Relaxed structures from a DFT study of 1,3-dimethylimidazol-2-ylidene adsorbed on bare Mo(110)

They can include metastable forms and reference structures, such as a clean host or a free molecule. Learned potentials proposed many of the starting structures, and made any amorphous part.

A slab (C5H8Mo64N2), relaxed in rev-vdW-DF2 with the first 32 atoms held:
79
Lattice="10.9054 0 0 -3.6351 10.2817 0 0 0 28.0364" pbc="T T F"
Mo 0.909 1.286 5.007
Mo 3.635 1.286 5.007
Mo 6.361 1.286 5.007
Mo 9.088 1.286 5.007
Mo 0 3.856 5.007
Mo 2.727 3.856 5.007
Mo 5.453 3.856 5.007
Mo 8.179 3.856 5.007
Mo -0.909 6.426 5.007
Mo 1.817 6.426 5.007
Mo 4.544 6.426 5.007
Mo 7.27 6.426 5.007
Mo -1.817 8.997 5.007
Mo 0.909 8.997 5.007
Mo 3.635 8.997 5.007
Mo 6.361 8.997 5.007
Mo 0 0 7.232
Mo 2.727 0 7.232
Mo 5.453 0 7.232
Mo 8.179 0 7.232
Mo -0.909 2.57 7.232
Mo 1.817 2.57 7.232
Mo 4.544 2.57 7.232
Mo 7.27 2.57 7.232
Mo -1.817 5.141 7.232
Mo 0.909 5.141 7.232
Mo 3.635 5.141 7.232
Mo 6.361 5.141 7.232
Mo -2.727 7.711 7.232
Mo 0 7.711 7.232
Mo 2.727 7.711 7.232
Mo 5.453 7.711 7.232
Mo 6.366 1.279 9.448
Mo 2.721 3.843 9.447
Mo -0.901 6.424 9.447
Mo 6.371 9.005 9.447
Mo 0.91 1.284 9.475
Mo 3.64 1.284 9.469
Mo 9.087 1.288 9.467
Mo 5.448 3.85 9.461
Mo -0.003 3.856 9.467
Mo 8.165 3.866 9.473
Mo 1.83 6.419 9.476
Mo 4.55 6.422 9.462
Mo 7.274 6.432 9.461
Mo -1.815 8.992 9.469
Mo 0.909 8.996 9.451
Mo 3.645 8.987 9.476
Mo 0.004 0.007 11.597
Mo 8.177 0.025 11.581
Mo 4.558 2.532 11.571
Mo -0.891 2.558 11.611
Mo 1.812 2.563 11.597
Mo 7.273 2.562 11.605
Mo -1.809 5.14 11.605
Mo 0.885 5.134 11.581
Mo 3.657 5.116 11.649
Mo -2.685 7.71 11.571
Mo 0.004 7.705 11.614
Mo 5.484 7.699 11.649
Mo -0.907 10.28 11.603
Mo 1.825 10.28 11.614
Mo 6.388 5.122 11.748
Mo 2.634 7.777 11.693
C 3.815 6.941 13.25
N 3.763 5.551 13.718
N 5.108 7.454 13.718
C 5.148 5.107 13.772
C 5.989 6.297 13.772
H 5.353 4.234 14.392
H 6.881 6.394 14.391
H 1.863 5.601 14.581
H 4.433 9.232 14.576
C 2.854 5.185 14.811
C 5.149 8.433 14.811
H 2.783 4.089 14.864
H 6.16 8.859 14.872
H 3.218 5.593 15.77
H 4.875 7.955 15.768

A slab (C5H8Mo64N2), relaxed in vdW-DF2 with the first 32 atoms held:
79
Lattice="11.1831 0 0 -3.7277 10.5435 0 0 0 28.7504" pbc="T T F"
Mo 0.932 1.318 5.134
Mo 3.727 1.318 5.134
Mo 6.523 1.318 5.134
Mo 9.319 1.318 5.134
Mo 0 3.954 5.134
Mo 2.796 3.954 5.134
Mo 5.592 3.954 5.134
Mo 8.387 3.954 5.134
Mo -0.932 6.59 5.134
Mo 1.864 6.59 5.134
Mo 4.66 6.59 5.134
Mo 7.456 6.59 5.134
Mo -1.864 9.226 5.134
Mo 0.932 9.226 5.134
Mo 3.727 9.226 5.134
Mo 6.523 9.226 5.134
Mo 0 0 7.417
Mo 2.796 0 7.417
Mo 5.592 0 7.417
Mo 8.387 0 7.417
Mo -0.932 2.636 7.417
Mo 1.864 2.636 7.417
Mo 4.66 2.636 7.417
Mo 7.456 2.636 7.417
Mo -1.864 5.272 7.417
Mo 0.932 5.272 7.417
Mo 3.727 5.272 7.417
Mo 6.523 5.272 7.417
Mo -2.796 7.907 7.417
Mo 0 7.907 7.417
Mo 2.796 7.907 7.417
Mo 5.592 7.907 7.417
Mo 0.933 1.317 9.718
Mo 3.734 1.315 9.712
Mo 6.527 1.312 9.691
Mo 9.317 1.321 9.71
Mo 2.788 3.937 9.686
Mo -0.004 3.955 9.71
Mo 5.586 3.952 9.711
Mo 8.366 3.969 9.721
Mo -0.925 6.588 9.691
Mo 1.878 6.585 9.722
Mo 4.665 6.586 9.711
Mo 7.455 6.596 9.711
Mo -1.859 9.22 9.712
Mo 0.939 9.22 9.701
Mo 3.737 9.214 9.722
Mo 6.537 9.239 9.686
Mo 0.01 0.013 11.891
Mo 8.387 0.032 11.873
Mo -0.917 2.626 11.905
Mo 1.855 2.622 11.891
Mo 4.665 2.595 11.866
Mo 7.449 2.633 11.903
Mo 3.733 5.231 11.926
Mo -1.864 5.279 11.903
Mo 0.902 5.261 11.873
Mo -2.756 7.917 11.866
Mo 0.016 7.898 11.913
Mo 5.632 7.916 11.926
Mo -0.929 10.541 11.9
Mo 1.878 10.532 11.913
Mo 2.709 7.969 12.024
Mo 6.562 5.244 12.072
C 3.929 7.107 13.614
N 3.892 5.691 14.071
N 5.25 7.618 14.071
C 5.287 5.279 14.229
C 6.107 6.443 14.229
H 5.487 4.38 14.79
H 7.022 6.558 14.787
H 1.968 5.705 14.926
H 4.591 9.426 14.924
C 2.959 5.33 15.179
C 5.277 8.62 15.177
H 2.925 4.244 15.268
H 6.289 9.017 15.266
H 3.297 5.778 16.119
H 4.969 8.151 16.118
